Relaxed structures from a DFT study of Ru on Al's site in GaAl7N8 (Cm)

They can include metastable forms and reference structures, such as a clean host or a free molecule. Learned potentials proposed many of the starting structures, and made any amorphous part.

A periodic cell (Al27Ga4N32Ru, charge -1, atomic moments summing to 1.7 μB), relaxed in r2SCAN:
64
Lattice="-5.0094 -6.2314 -5.3961 5.0094 -6.2314 5.3961 -5.0098 -6.2314 5.3975" pbc="T T T"
Al -5 -7.786 -2.691
Al -2.491 -9.36 -1.806
N -4.386 -9.347 -1.836
N -4.537 -6.23 -1.78
Ru -2.418 -6.23 -1.767
Al -2.491 -3.101 -1.806
Al -5.007 -12.461 0.002
N -6.964 -9.317 -0.031
Ga -5.021 -9.344 -0.004
N -1.898 -9.348 0.005
Al -5.009 -6.23 0.018
Ga -0.013 -6.23 0.044
N -1.898 -3.112 0.006
Ga 0 0.001 -0.001
N -1.918 -6.23 0.271
Al -7.518 -10.884 0.871
N -4.373 -10.936 0.901
Al -2.49 -10.904 0.896
N 0.607 -10.871 0.915
N -4.411 -7.766 0.94
Al -2.518 -7.817 0.942
N 0.627 -7.83 0.935
Al -2.518 -4.644 0.942
N 0.627 -4.63 0.935
N 0.606 -1.59 0.915
N -6.841 -14.236 2.553
N -6.841 -10.688 2.553
Al -5.009 -14.053 2.672
N -1.912 -14.014 2.691
Al -5.009 -10.87 2.672
N -1.912 -10.909 2.691
Al 0.01 -10.906 2.706
Al -5.017 -7.786 2.715
N -1.897 -7.815 2.735
Al -0.003 -7.797 2.707
Al -0.003 -4.664 2.707
N -1.897 -4.645 2.735
N -4.406 -15.584 3.605
Al -2.512 -15.559 3.591
N -4.455 -12.462 3.558
Al -2.511 -12.461 3.601
Al -2.512 -9.364 3.591
N -4.405 -9.339 3.605
N 0.624 -9.345 3.561
N -4.377 -6.23 3.562
Al -2.481 -6.23 3.589
N 0.582 -6.23 3.594
Al 2.487 -6.23 3.598
Al -5.003 -15.571 5.4
N -1.923 -12.461 5.408
Al -5.003 -9.352 5.4
N -1.955 -9.374 5.365
Ga -0.012 -9.348 5.393
N -1.902 -6.23 5.392
N 3.06 -6.23 5.391
Al -2.495 -14.019 6.316
Al -2.495 -10.903 6.316
N 0.598 -10.926 6.336
Al -2.508 -7.807 6.268
N 0.635 -7.756 6.296
Al 2.518 -7.787 6.292
N -1.9 -13.984 8.111
N -1.9 -10.939 8.111
Al -0.007 -10.906 8.112

A periodic cell (Al27Ga4N32Ru, charge -1, atomic moments summing to 3.5 μB), relaxed in r2SCAN:
64
Lattice="-5.0094 -6.2314 -5.3961 5.0094 -6.2314 5.3961 -5.0098 -6.2314 5.3975" pbc="T T T"
Ga -5.005 -6.231 -5.389
Al -5.035 -7.801 -2.691
Ru -2.613 -6.231 -1.866
Al -2.475 -9.352 -1.808
N -4.376 -9.344 -1.838
N -4.741 -6.229 -1.761
Al -2.475 -3.109 -1.808
Al -5.003 -12.461 0.002
N -6.96 -9.32 -0.023
Ga -5.014 -9.341 -0.001
N -1.896 -9.345 0.001
Ga 0.001 -6.23 0.005
N -1.895 -3.116 0.001
N -1.904 -6.231 0.192
Al -7.506 -10.888 0.888
N -4.375 -10.934 0.897
Al -2.497 -10.898 0.891
N 0.612 -10.871 0.927
N -4.401 -7.76 0.94
Al -2.5 -7.802 0.929
N 0.616 -7.83 0.933
Al -2.499 -4.659 0.928
N 0.617 -4.63 0.933
N 0.613 -1.59 0.927
N -6.794 -14.202 2.578
N -6.795 -10.722 2.577
Al -4.96 -14.034 2.691
N -1.929 -14.043 2.68
Al -4.962 -10.89 2.692
N -1.93 -10.88 2.679
Al -0.027 -10.89 2.705
Al -5.009 -7.788 2.717
N -1.892 -7.803 2.729
Al 0.002 -7.792 2.706
N -1.892 -4.657 2.729
Al 0.002 -4.668 2.706
N -4.398 -15.593 3.613
Al -2.512 -15.574 3.593
N -4.364 -12.461 3.56
Al -2.445 -12.461 3.601
N -4.399 -9.331 3.613
Al -2.513 -9.349 3.594
N 0.633 -9.348 3.558
N -4.376 -6.23 3.567
Al -2.48 -6.23 3.595
N 0.592 -6.23 3.595
Al 2.496 -6.23 3.598
Al -5.001 -15.574 5.402
N -1.949 -12.461 5.44
N -1.95 -9.37 5.374
Ga -0.004 -9.351 5.395
Al -5 -9.349 5.402
N -1.899 -6.23 5.396
N 3.065 -6.23 5.394
Al -0.051 -12.461 5.45
Al -2.511 -14.023 6.32
Al -2.51 -10.899 6.32
N 0.609 -10.932 6.336
Al -2.496 -7.803 6.285
N 0.635 -7.757 6.293
Al 2.513 -7.794 6.287
N -1.895 -13.993 8.11
N -1.894 -10.93 8.11
Al 0.001 -10.904 8.113

A periodic cell (Al27Ga4N32Ru, charge +1), relaxed in r2SCAN:
64
Lattice="-5.0094 -6.2314 -5.3961 5.0094 -6.2314 5.3961 -5.0098 -6.2314 5.3975" pbc="T T T"
Al -5.025 -7.802 -2.7
Al -2.513 -9.389 -1.777
N -4.393 -9.339 -1.829
N -4.467 -6.223 -1.79
Ru -2.428 -6.222 -1.805
N -6.919 -12.453 0.015
Al -5.007 -12.454 0.007
N -1.961 -12.453 0
Ga -0.015 -12.454 0.002
N -6.968 -9.328 0.002
Ga -5.021 -9.337 0.006
N -1.908 -9.337 0.01
Al 0.001 -9.334 0.007
N -1.91 -3.107 0.01
Al -0.001 -3.11 0.007
N -1.938 -6.223 0.092
Al -7.539 -10.886 0.861
N -4.395 -10.925 0.919
Al -2.502 -10.9 0.907
N 0.601 -10.864 0.925
N -4.407 -7.752 0.934
Al -2.528 -7.824 0.948
N 0.614 -7.817 0.934
Al -2.528 -4.622 0.947
N 0.614 -4.627 0.933
N 0.601 -1.58 0.926
N -6.883 -14.091 2.661
Al -4.962 -14.034 2.695
N -1.913 -14.012 2.706
Al -4.962 -10.872 2.695
N -1.913 -10.895 2.707
Al -0.015 -10.875 2.697
N -6.884 -10.815 2.661
Al -5.011 -7.772 2.716
N -1.9 -7.784 2.718
Al -0.003 -7.778 2.711
N -1.9 -4.659 2.718
Al -0.003 -4.665 2.71
N -4.414 -15.576 3.607
Al -2.513 -15.566 3.603
N -4.432 -12.453 3.565
Al -2.505 -12.454 3.603
N -4.416 -9.33 3.608
Al -2.514 -9.34 3.601
N 0.615 -9.336 3.566
Al 2.496 -9.285 3.619
N -4.385 -6.221 3.57
Al -2.494 -6.221 3.602
N 0.585 -6.221 3.602
Al 2.487 -6.221 3.599
Ga -4.974 -12.454 5.432
N -1.915 -12.452 5.403
Al -0.012 -12.453 5.432
N -1.959 -9.347 5.396
Ga -0.013 -9.34 5.401
Al -2.504 -14.007 6.31
Al -2.504 -10.897 6.311
N 0.603 -10.923 6.33
Al -2.53 -7.789 6.257
N 0.615 -7.752 6.315
Al 2.507 -7.775 6.302
N -1.899 -13.997 8.102
N -1.899 -10.908 8.102
Al -0.001 -10.903 8.112

A periodic cell (Al27Ga4N32Ru, charge +3, atomic moments summing to 1.7 μB), relaxed in r2SCAN:
64
Lattice="-5.0094 -6.2314 -5.3961 5.0094 -6.2314 5.3961 -5.0098 -6.2314 5.3975" pbc="T T T"
Al -5.036 -7.861 -2.734
N -4.389 -9.35 -1.833
Al -2.522 -9.431 -1.754
N -4.368 -6.231 -1.8
Ru -2.461 -6.234 -1.801
N -6.909 -12.46 0.006
N -1.901 -9.352 0.007
N -6.966 -9.344 0.006
Ga -5.021 -9.349 0.004
N -1.96 -6.228 -0.007
N -1.902 -3.109 0.007
Al -7.546 -10.907 0.818
N -4.4 -10.933 0.921
Al -2.5 -10.918 0.903
N 0.61 -10.877 0.919
N -4.396 -7.761 0.923
N 0.605 -7.822 0.924
N 0.603 -4.638 0.924
N 0.608 -1.584 0.92
Al -2.532 -7.872 0.954
Al -2.535 -4.587 0.956
N -6.913 -14.021 2.706
Al -4.908 -14.036 2.697
N -1.9 -14.016 2.708
N -6.909 -10.904 2.711
Al -4.904 -10.887 2.696
N -1.897 -10.906 2.708
Al -0.024 -10.831 2.662
Al -5.006 -7.779 2.714
N -1.897 -7.788 2.702
Al 0 -7.775 2.707
N -1.898 -4.672 2.704
Al -0.001 -4.686 2.707
N -4.418 -15.579 3.6
Al -2.508 -15.58 3.601
N -4.408 -12.462 3.563
Al -2.487 -12.46 3.6
N -4.418 -9.343 3.6
Al -2.507 -9.343 3.599
N 0.62 -9.342 3.565
Al 2.486 -9.259 3.642
N -4.385 -6.229 3.563
Al -2.496 -6.231 3.591
N 0.594 -6.23 3.596
Al 2.492 -6.229 3.591
Al -5.005 -15.576 5.396
Ga -4.899 -12.462 5.421
N -1.905 -12.462 5.397
Al -5.006 -9.346 5.395
N -1.958 -9.349 5.401
Ga -0.013 -9.342 5.401
Al 0.012 -6.23 5.391
N 3.047 -6.231 5.389
Ga 4.988 -6.23 5.382
Al -0.026 -12.463 5.482
Al -2.538 -7.784 6.21
Al -2.501 -14.024 6.307
Al -2.503 -10.901 6.306
N 0.611 -10.931 6.319
N 0.607 -7.758 6.318
Al 2.507 -7.774 6.299
N -1.894 -14.017 8.091
N -1.896 -10.904 8.09
Al 0.002 -10.911 8.11

A periodic cell (Al27Ga4N32Ru, charge -3, atomic moments summing to 1.7 μB), relaxed in r2SCAN:
64
Lattice="-5.0094 -6.2314 -5.3961 5.0094 -6.2314 5.3961 -5.0098 -6.2314 5.3975" pbc="T T T"
Ga -5.002 -6.231 -5.384
Al -4.997 -7.814 -2.706
Al -7.512 -9.364 -1.803
N -4.393 -9.381 -1.837
Al -2.485 -9.263 -1.804
Ru -3.058 -6.233 -1.835
Al -2.483 -3.194 -1.804
N -1.942 -12.461 0.004
N -6.961 -9.348 -0.004
Ga -5.018 -9.349 0.003
N -1.891 -9.331 -0.005
N -1.892 -3.129 -0.004
N -1.819 -6.23 0.131
N -4.361 -10.942 0.887
Al -2.489 -10.879 0.883
N 0.605 -10.851 0.89
Al -2.495 -7.756 0.865
N 0.634 -7.837 0.934
Al -2.494 -4.705 0.866
N 0.634 -4.624 0.935
N 0.604 -1.611 0.889
Al -7.504 -10.937 0.972
N -4.403 -7.774 0.964
N -6.737 -14.151 2.617
N -1.924 -14.109 2.647
N -6.739 -10.773 2.62
N -1.925 -10.814 2.647
Al -4.928 -14 2.701
Al -4.929 -10.924 2.701
Al 0.01 -10.875 2.689
Al -5.017 -7.804 2.729
N -1.898 -7.781 2.707
Al -0.006 -7.779 2.691
N -1.898 -4.678 2.707
Al -0.006 -4.681 2.691
N -4.384 -15.588 3.613
N -4.237 -12.462 3.552
Al -2.234 -12.462 3.603
N -0.114 -12.459 3.62
N -4.385 -9.336 3.613
Al -2.504 -9.326 3.592
N 0.617 -9.311 3.558
N -4.385 -6.23 3.564
Al -2.486 -6.23 3.591
N 0.595 -6.23 3.589
Al 2.5 -6.229 3.6
Al -5 -15.558 5.387
Ga -4.959 -12.462 5.355
Al -0.006 -12.461 5.45
Al -5.001 -9.367 5.387
N -1.952 -9.343 5.391
Ga -0.009 -9.344 5.399
N -1.894 -6.23 5.385
Al 0.008 -6.23 5.394
N -1.941 -12.462 5.52
Al -2.498 -14.037 6.339
Al -2.498 -10.887 6.339
N 0.649 -7.751 6.282
Al 2.521 -7.812 6.279
N 0.608 -10.918 6.36
Al -2.496 -7.754 6.367
N -1.899 -14.016 8.138
N -1.899 -10.906 8.138
Al -0.008 -10.887 8.125

A periodic cell (Al27Ga4N32Ru, charge -2, atomic moments summing to 2.5 μB), relaxed in r2SCAN:
64
Lattice="-5.0094 -6.2314 -5.3961 5.0094 -6.2314 5.3961 -5.0098 -6.2314 5.3975" pbc="T T T"
Ga -5.003 -6.231 -5.386
Al -5.021 -7.801 -2.697
Ru -2.793 -6.23 -1.851
N -4.381 -9.354 -1.837
Al -2.474 -9.321 -1.806
N -4.948 -6.23 -1.77
Al -2.474 -3.139 -1.806
Al -5.001 -12.462 0.002
N -1.944 -12.462 0.002
N -6.961 -9.331 -0.017
Ga -5.016 -9.342 0
N -1.892 -9.34 0.001
N -1.892 -3.121 0.001
N -1.863 -6.23 0.176
Al -7.498 -10.91 0.926
N -4.37 -10.936 0.892
Al -2.495 -10.889 0.889
N 0.614 -10.866 0.914
N -4.396 -7.761 0.943
Al -2.491 -7.78 0.906
N 0.624 -7.834 0.934
Al -2.491 -4.68 0.906
N 0.624 -4.626 0.934
N 0.614 -1.595 0.914
N -6.776 -14.195 2.594
N -6.776 -10.728 2.594
N -1.932 -14.076 2.664
Al -4.956 -14.015 2.696
Al -4.956 -10.908 2.696
Al -0.011 -10.891 2.699
N -1.932 -10.846 2.663
Al -5.01 -7.794 2.718
N -1.892 -7.794 2.725
Al 0.001 -7.79 2.7
N -1.892 -4.666 2.725
Al 0.001 -4.67 2.7
N -4.397 -15.591 3.612
Al -2.513 -15.583 3.592
N -4.303 -12.462 3.553
Al -2.34 -12.461 3.601
N -4.397 -9.332 3.612
Al -2.513 -9.34 3.592
N 0.629 -9.338 3.559
N -4.382 -6.23 3.565
Al -2.484 -6.23 3.593
N 0.592 -6.23 3.593
Al 2.497 -6.23 3.6
Al -4.999 -15.57 5.398
Ga -4.988 -12.461 5.376
Al -0.034 -12.462 5.442
Al -4.999 -9.353 5.398
N -1.952 -9.36 5.378
Ga -0.007 -9.35 5.395
N -1.893 -6.23 5.388
N -1.95 -12.462 5.48
Al -2.507 -14.029 6.328
Al -2.507 -10.894 6.328
N 0.613 -10.93 6.339
Al -2.488 -7.782 6.322
N 0.639 -7.756 6.288
Al 2.514 -7.803 6.285
N -1.894 -13.997 8.121
N -1.895 -10.925 8.121
Al -0.001 -10.897 8.114

A periodic cell (Al27Ga4N32Ru, atomic moments summing to 0.8 μB), relaxed in r2SCAN:
64
Lattice="-5.0094 -6.2314 -5.3961 5.0094 -6.2314 5.3961 -5.0098 -6.2314 5.3975" pbc="T T T"
Al -5.011 -7.788 -2.7
Al -2.503 -9.363 -1.807
N -4.389 -9.338 -1.839
N -4.488 -6.229 -1.779
Ru -2.392 -6.227 -1.75
N -6.971 -9.327 -0.019
Ga -5.025 -9.343 -0.006
N -1.909 -9.335 -0.002
Al -0.002 -9.337 -0.001
Ga 0.004 -6.229 0.048
N -1.91 -3.123 -0.002
Al -0.002 -3.121 -0.001
N -1.941 -6.23 0.225
Al -7.534 -10.897 0.855
N -4.382 -10.933 0.9
Al -2.497 -10.903 0.89
N 0.596 -10.871 0.91
N -4.415 -7.764 0.935
N 0.617 -7.828 0.931
N 0.617 -4.629 0.932
N 0.597 -1.586 0.911
Al -2.531 -7.825 0.96
Al -2.531 -4.633 0.96
N -6.87 -14.129 2.584
N -6.871 -10.79 2.583
Al -4.992 -14.039 2.67
N -1.915 -14.013 2.691
Al -4.993 -10.881 2.67
N -1.915 -10.907 2.692
Al -0.002 -10.902 2.696
Al -5.019 -7.784 2.71
N -1.9 -7.811 2.732
Al -0.004 -7.795 2.706
Al -0.004 -4.662 2.706
N -1.9 -4.647 2.732
N -4.42 -15.577 3.597
Al -2.519 -15.56 3.594
N -4.452 -12.459 3.563
Al -2.513 -12.46 3.597
Al -2.519 -9.361 3.595
N 0.62 -9.351 3.557
N -4.42 -9.343 3.598
Al 2.507 -9.325 3.589
N -4.384 -6.229 3.555
Al -2.488 -6.229 3.589
N 0.582 -6.229 3.589
Al 2.484 -6.228 3.591
N -1.922 -12.46 5.401
Al -0.008 -12.46 5.42
N -1.961 -9.361 5.378
Ga -0.015 -9.347 5.39
N -1.907 -6.228 5.385
Al 0.001 -6.229 5.391
N 3.053 -6.228 5.383
Ga 4.999 -6.229 5.386
Al -2.504 -14.018 6.305
Al -2.503 -10.903 6.305
N 0.595 -10.925 6.331
Al -2.524 -7.791 6.252
N 0.627 -7.756 6.295
Al 2.513 -7.785 6.286
N -1.904 -14 8.099
N -1.903 -10.919 8.099
Al -0.009 -10.905 8.106

A periodic cell (Al27Ga4N32Ru, charge +2, atomic moments summing to 0.9 μB), relaxed in r2SCAN:
64
Lattice="-5.0094 -6.2314 -5.3961 5.0094 -6.2314 5.3961 -5.0098 -6.2314 5.3975" pbc="T T T"
Al -5.043 -7.831 -2.711
Al -2.523 -9.406 -1.759
N -4.396 -9.342 -1.828
Ru -2.443 -6.258 -1.793
N -4.417 -6.232 -1.791
N -1.972 -12.451 -0.001
N -6.924 -12.443 0.011
Al -5.011 -12.449 0.005
Ga -0.029 -12.449 -0.003
N -6.971 -9.335 0.014
Ga -5.024 -9.337 0.011
N -1.908 -9.332 0.012
Al -0.001 -9.335 0.008
N -1.96 -6.182 0.049
N -1.92 -3.097 0.008
Al -0.012 -3.108 0.002
Al -7.545 -10.89 0.866
N -4.397 -10.923 0.92
Al -2.503 -10.899 0.907
N 0.603 -10.865 0.925
N -4.399 -7.751 0.935
Al -2.526 -7.829 0.947
N 0.605 -7.814 0.934
N 0.594 -4.631 0.929
N 0.587 -1.578 0.924
Al -2.553 -4.582 0.961
N -6.929 -14.053 2.658
Al -4.953 -14.03 2.701
N -1.918 -14.008 2.71
N -6.877 -10.866 2.711
Al -4.932 -10.876 2.697
N -1.905 -10.896 2.709
Al -0.015 -10.859 2.685
Al -5.014 -7.77 2.719
N -1.905 -7.774 2.709
Al -0.008 -7.773 2.714
N -1.911 -4.651 2.717
Al -0.013 -4.67 2.711
N -4.428 -15.572 3.605
Al -2.521 -15.563 3.613
N -4.425 -12.457 3.567
Al -2.502 -12.449 3.605
N -4.42 -9.33 3.606
Al -2.516 -9.334 3.595
N 0.607 -9.337 3.569
Al 2.48 -9.276 3.627
N -4.395 -6.218 3.57
Al -2.504 -6.215 3.598
N 0.581 -6.22 3.603
Al 2.48 -6.222 3.598
Ga -4.946 -12.459 5.427
N -1.916 -12.453 5.404
N -1.974 -9.343 5.396
Ga -0.028 -9.335 5.402
Al -0.025 -12.462 5.458
Al -2.553 -7.777 6.216
Al -2.508 -14.012 6.314
Al -2.516 -10.895 6.308
N 0.587 -10.922 6.325
Al 2.493 -7.766 6.304
N 0.594 -7.75 6.322
N -1.903 -14.005 8.102
N -1.91 -10.901 8.097
Al -0.013 -10.901 8.113

A periodic cell (Al27Ga4N32Ru, charge -4, atomic moments summing to 0.8 μB), relaxed in r2SCAN:
64
Lattice="-5.0094 -6.2314 -5.3961 5.0094 -6.2314 5.3961 -5.0098 -6.2314 5.3975" pbc="T T T"
Al -4.932 -7.763 -2.717
Ru -3.008 -6.23 -1.979
Al -7.495 -9.362 -1.786
N -4.403 -9.379 -1.842
Al -2.498 -9.229 -1.799
Al -2.495 -3.227 -1.799
N -6.98 -9.374 0.023
Ga -5.04 -9.36 0.003
N -1.902 -9.319 -0.006
N -1.902 -3.142 -0.006
N -1.845 -6.23 0.168
N 0.55 -10.828 0.835
N 0.549 -1.632 0.836
N -4.339 -10.945 0.875
Al -2.467 -10.876 0.886
Al -2.51 -7.757 0.871
N 0.621 -7.834 0.927
Al -2.509 -4.703 0.872
N 0.621 -4.627 0.927
N -4.413 -7.781 0.967
Al -7.57 -11.037 1.05
N -6.679 -14.163 2.623
N -6.678 -10.758 2.624
N -1.905 -14.108 2.652
Al -4.886 -13.994 2.691
Al -4.886 -10.928 2.692
Al 0.077 -10.93 2.677
N -1.905 -10.815 2.652
Al -5.022 -7.814 2.731
N -1.902 -7.788 2.707
Al -0.013 -7.785 2.684
N -1.902 -4.672 2.708
Al -0.013 -4.677 2.685
N -4.386 -6.23 3.546
N -4.367 -15.582 3.602
N -4.215 -12.461 3.562
Al -2.185 -12.462 3.623
N -4.367 -9.341 3.603
Al -2.486 -9.329 3.61
N 0.608 -9.314 3.553
Al -2.484 -6.23 3.586
N 0.594 -6.231 3.576
Al 2.496 -6.229 3.596
N -0.132 -12.461 3.685
Ga -4.988 -12.462 5.35
Al -5.017 -15.539 5.362
Al -5.017 -9.385 5.363
N -1.97 -9.318 5.419
Ga -0.031 -9.332 5.398
N -1.878 -6.23 5.359
Al 0.011 -6.23 5.386
N 3.063 -6.23 5.392
Al -0.01 -12.463 5.471
N -1.956 -12.462 5.558
Al -2.509 -14.051 6.347
Al -2.509 -10.872 6.347
Al 2.542 -7.815 6.282
N 0.671 -7.747 6.271
N 0.597 -10.911 6.362
Al -2.561 -7.655 6.446
N -1.906 -14.028 8.148
N -1.906 -10.893 8.149
Al -0.013 -10.877 8.126
Ga -0.001 -12.462 10.789

A periodic cell (Al27Ga4N32Ru, charge -1, atomic moments summing to 1.7 μB), relaxed in r2SCAN:
64
Lattice="-5.0094 -6.2314 -5.3961 5.0094 -6.2314 5.3961 -5.0098 -6.2314 5.3975" pbc="T T T"
Al -5.013 -7.789 -2.702
N -4.368 -9.348 -1.858
Al -2.479 -9.353 -1.807
Al -2.529 -6.258 -1.761
N -4.433 -6.24 -1.788
N -6.937 -9.117 -0.154
Ga -10.001 -12.445 0.003
N -1.967 -12.446 -0.009
N -1.911 -9.362 -0.004
Ga -5.042 -9.303 -0.035
N -1.963 -6.262 0.041
Ga -0.018 -6.235 -0.002
N -1.905 -3.089 0.04
Al -0.004 -3.108 0.004
Ru -7.309 -10.878 0.946
N -4.495 -10.933 0.927
Al -2.542 -10.901 0.907
N 0.577 -10.862 0.927
N -4.391 -7.754 0.928
Al -2.505 -7.818 0.909
N 0.604 -7.811 0.925
Al -2.497 -4.672 0.899
N 0.599 -4.642 0.918
N 0.607 -1.588 0.921
N -6.91 -14.021 2.706
Al -5.012 -14.009 2.698
N -1.892 -13.999 2.668
N -1.909 -10.901 2.696
Al 0.014 -10.9 2.702
Al -5.01 -7.795 2.702
N -1.897 -7.82 2.673
Al -0.008 -7.791 2.699
N -1.901 -4.672 2.696
Al -0.004 -4.672 2.7
Al -5.015 -10.909 2.764
N -6.85 -10.922 3.02
Al -2.531 -15.556 3.54
N -4.396 -6.233 3.546
N -4.433 -15.575 3.578
N -4.361 -12.477 3.572
Al -2.472 -12.468 3.605
N -4.399 -9.334 3.609
Al -2.501 -9.345 3.603
N 0.611 -9.337 3.573
Al 2.506 -9.333 3.632
Al -2.499 -6.255 3.566
N 0.611 -6.228 3.577
Al 2.505 -6.228 3.587
N -1.847 -6.466 5.258
Al -4.986 -15.578 5.396
Al -0.001 -12.459 5.409
N -1.901 -12.43 5.41
N -1.96 -9.384 5.406
Ga -0.015 -9.346 5.407
Al -0.013 -6.271 5.37
Al -2.518 -13.987 6.304
Al -2.517 -10.911 6.307
N 0.62 -10.934 6.319
Al -2.513 -7.81 6.298
N 0.625 -7.762 6.325
Al 2.51 -7.769 6.298
N -1.899 -14.016 8.103
N -1.897 -10.911 8.093
Al 0 -10.908 8.094

A periodic cell (Al27Ga4N32Ru, charge -1, atomic moments summing to 3.5 μB), relaxed in r2SCAN:
64
Lattice="-5.0094 -6.2314 -5.3961 5.0094 -6.2314 5.3961 -5.0098 -6.2314 5.3975" pbc="T T T"
Al -5.006 -7.782 -2.699
N -4.381 -9.344 -1.857
Al -2.497 -9.343 -1.815
N -4.42 -6.225 -1.794
Al -2.508 -6.237 -1.777
Al -2.474 -3.113 -1.775
N -6.918 -9.188 -0.099
Ga -5.014 -9.346 -0.007
N -1.945 -9.322 -0.022
Al -0.045 -9.309 -0.024
Al -5.004 -6.23 0.01
N -1.958 -6.245 0.033
Ga -0.009 -6.227 -0.003
N -1.894 -3.101 0.035
N -4.381 -10.935 0.923
Al -2.468 -10.896 0.904
N 0.305 -10.85 0.902
N -4.397 -7.752 0.929
Al -2.517 -7.797 0.908
N 0.612 -7.815 0.916
Al -2.495 -4.669 0.906
N 0.611 -4.638 0.92
N 0.617 -1.581 0.917
Ru -7.603 -10.961 0.968
N -6.904 -14.017 2.703
Al -5.004 -14.01 2.696
N -1.887 -14.003 2.68
Al -4.959 -10.904 2.727
N -1.931 -10.9 2.731
Al -0.03 -10.894 2.715
Al -5.003 -7.789 2.701
N -1.889 -7.815 2.678
Al 0.004 -7.796 2.695
N -1.897 -4.67 2.699
Al 0 -4.669 2.698
N -6.791 -10.916 2.951
N -4.422 -15.57 3.586
Al -2.51 -15.563 3.572
N -4.361 -12.481 3.572
Al -2.479 -12.47 3.612
N -4.393 -9.323 3.61
Al -2.504 -9.339 3.609
N 0.631 -9.347 3.565
N -4.377 -6.231 3.552
Al -2.473 -6.248 3.582
N 0.612 -6.229 3.566
Al 2.499 -6.233 3.579
N -1.795 -6.425 5.288
N -1.895 -12.44 5.413
N -1.95 -9.375 5.407
Al -5.003 -9.341 5.401
Ga -0.003 -9.345 5.403
Al 0.044 -6.245 5.383
N 3.021 -6.243 5.375
Ga 4.981 -6.242 5.374
Al -2.5 -14.005 6.302
Al -2.505 -10.91 6.308
N 0.621 -10.935 6.322
Al -2.495 -7.797 6.296
N 0.631 -7.77 6.326
Al 2.509 -7.785 6.303
N -1.892 -14.018 8.101
N -1.89 -10.907 8.099
Al 0.009 -10.903 8.1

A periodic cell (Al27Ga4N32Ru, charge +1), relaxed in r2SCAN:
64
Lattice="-5.0094 -6.2314 -5.3961 5.0094 -6.2314 5.3961 -5.0098 -6.2314 5.3975" pbc="T T T"
Al -5.011 -7.798 -2.691
N -4.37 -9.352 -1.845
Al -2.476 -9.36 -1.802
Al -2.54 -6.276 -1.761
N -4.426 -6.242 -1.79
N -1.966 -12.462 0.004
N -1.907 -9.361 0.009
N -6.941 -9.265 -0.045
Ga -4.971 -9.311 -0.022
Al -5.004 -6.229 0.015
N -1.954 -6.239 0.014
Ga -0.005 -6.231 0.004
N -1.898 -3.12 0.02
Al 0.006 -3.124 0.007
Ga -0.008 -0.018 -0.006
Ru -7.356 -10.917 0.911
N -4.466 -10.937 0.924
Al -2.523 -10.908 0.91
N 0.612 -10.879 0.923
N -4.385 -7.755 0.931
Al -2.492 -7.802 0.914
N 0.606 -7.82 0.926
Al -2.503 -4.676 0.91
N 0.611 -4.648 0.926
N 0.603 -1.596 0.928
N -6.909 -14.017 2.706
Al -5.007 -14.018 2.703
N -1.895 -14.026 2.704
Al -4.96 -10.911 2.743
N -1.902 -10.908 2.697
Al 0.003 -10.909 2.724
Al -5.008 -7.798 2.705
N -1.895 -7.806 2.703
Al -0.001 -7.796 2.704
N -1.9 -4.676 2.712
Al 0.005 -4.677 2.703
N -6.879 -10.914 2.815
Al -2.54 -15.575 3.545
Al -2.516 -6.25 3.547
N -4.427 -15.581 3.594
N -4.373 -12.475 3.57
Al -2.478 -12.471 3.603
Al -2.503 -9.352 3.6
N -4.406 -9.346 3.606
N 0.617 -9.348 3.568
Al 2.495 -9.312 3.642
N -4.396 -6.238 3.558
N 0.604 -6.238 3.588
Al 2.506 -6.231 3.591
Al -5.004 -15.567 5.392
N -1.899 -12.46 5.405
N -1.953 -9.362 5.4
Ga -0.005 -9.357 5.407
N -1.872 -6.332 5.351
Al 0.055 -6.268 5.381
Al -2.529 -13.972 6.326
Al -2.508 -10.914 6.309
N 0.616 -10.939 6.326
Al -2.531 -7.843 6.325
N 0.624 -7.771 6.326
Al 2.515 -7.796 6.31
N -1.9 -14.028 8.103
N -1.898 -10.916 8.097
Al -0.005 -10.912 8.098

A periodic cell (Al27Ga4N32Ru, charge +3, atomic moments summing to 1.7 μB), relaxed in r2SCAN:
64
Lattice="-5.0094 -6.2314 -5.3961 5.0094 -6.2314 5.3961 -5.0098 -6.2314 5.3975" pbc="T T T"
Al -5.02 -7.792 -2.69
Al -2.483 -9.363 -1.803
N -4.388 -9.345 -1.841
Al -2.548 -6.311 -1.754
N -4.421 -6.235 -1.797
N -1.959 -12.456 0.006
N -1.899 -9.352 0.009
N -6.968 -9.341 0.003
Ga -4.902 -9.32 -0.015
N -1.953 -6.228 0.001
Ga -0.004 -6.217 0.001
N -1.901 -3.119 0.006
Al 0.004 -3.131 0.004
Ru -7.45 -10.905 0.907
N -4.425 -10.93 0.92
Al -2.502 -10.899 0.91
N 0.675 -10.877 0.922
N -4.396 -7.754 0.925
Al -2.493 -7.788 0.913
N 0.609 -7.819 0.926
Al -2.51 -4.671 0.898
N 0.616 -4.644 0.923
N 0.605 -1.588 0.926
N -6.908 -14.021 2.705
Al -5.008 -14.012 2.699
N -1.903 -14.024 2.71
N -6.911 -10.905 2.708
Al -4.91 -10.904 2.721
N -1.899 -10.901 2.696
Al -5.01 -7.792 2.7
N -1.901 -7.794 2.707
Al -0.007 -7.789 2.706
N -1.898 -4.669 2.702
Al 0.005 -4.673 2.694
Al -0.023 -10.904 2.783
Al -2.548 -15.579 3.506
Al -2.521 -6.231 3.508
N -4.422 -15.579 3.595
N -4.39 -12.464 3.563
Al -2.49 -12.469 3.601
N -4.423 -9.344 3.598
Al -2.513 -9.34 3.597
N 0.622 -9.344 3.561
Al 2.487 -9.265 3.648
N -4.391 -6.227 3.559
N 0.589 -6.232 3.595
Al 2.498 -6.212 3.587
Ga -5.048 -6.309 5.35
Al -5.029 -15.511 5.36
N -1.9 -12.465 5.395
Al 0.003 -12.454 5.411
Ga -0.006 -9.352 5.409
N -1.954 -9.344 5.389
N -1.907 -6.238 5.398
Al 0.106 -6.247 5.388
Al -2.535 -13.935 6.348
Al -2.507 -10.907 6.301
N 0.612 -10.933 6.321
Al -2.536 -7.866 6.347
N 0.614 -7.761 6.32
Al 2.511 -7.797 6.311
N -1.898 -14.01 8.103
N -1.903 -10.907 8.093
Al -0.014 -10.904 8.088
